Relaxed structures from a DFT study of these cases:
- bulk tetragonal (P4mm) BaTiO3; stress-free
- bulk bcc Cr; stress-free
- a shorted capacitor of tetragonal (P4mm) BaTiO3 (001) between Cr(001) electrodes; 17 cation planes thick, ending in BaO, bcc Cr strained to fit the film, abrupt single-domain model

They can include metastable forms, forms that only their symmetry keeps from distorting, and reference structures, such as a clean host or a free molecule. Many lattices were held, and may come from another functional. Learned potentials proposed many of the starting structures, and made any amorphous part.

A periodic stack of film and electrode (9 Ba, 14 Cr, 25 O and 8 Ti atoms), relaxed in r2SCAN+rVV10 with its third lattice vector free:
56
Lattice="3.9652 0 0 0 3.9652 0 0 0 45.7899" pbc="T T T"
O 1.983 0 1.793
O 0 1.983 1.793
Ti 1.983 1.983 2.038
O 1.983 1.983 3.829
Ba 0 0 4.02
O 1.983 0 5.935
O 0 1.983 5.935
Ti 1.983 1.983 6.119
O 1.983 1.983 7.943
Ba 0 0 8.074
O 1.983 0 10.019
O 0 1.983 10.019
Ti 1.983 1.983 10.155
O 1.983 1.983 12.016
Ba 0 0 12.105
O 1.983 0 14.072
O 0 1.983 14.072
Ti 1.983 1.983 14.148
Ba 0 0 16.108
O 1.983 1.983 16.079
O 1.983 0 18.108
O 0 1.983 18.108
Ti 1.983 1.983 18.095
Ba 0 0 20.097
O 1.983 1.983 20.145
Ti 1.983 1.983 22.048
O 1.983 0 22.152
O 0 1.983 22.152
Ba 0 0 24.107
O 1.983 1.983 24.224
Ti 1.983 1.983 26.059
O 1.983 0 26.238
O 0 1.983 26.238
Ba 0 0 28.154
O 1.983 1.983 28.351
Ti 1.983 1.983 30.14
O 1.983 0 30.393
O 0 1.983 30.393
Ba 0 0 32.233
O 1.983 1.983 32.829
Cr 1.983 1.983 34.582
Cr 0 0 34.985
Cr 1.983 0 36.141
Cr 0 1.983 36.141
Cr 0 0 37.615
Cr 1.983 1.983 37.597
Cr 1.983 0 39.002
Cr 0 1.983 39.002
Cr 0 0 40.389
Cr 1.983 1.983 40.404
Cr 1.983 0 41.862
Cr 0 1.983 41.862
Cr 0 0 43.016
Cr 1.983 1.983 43.418
O 1.983 1.983 45.174
Ba 0 0 45.746
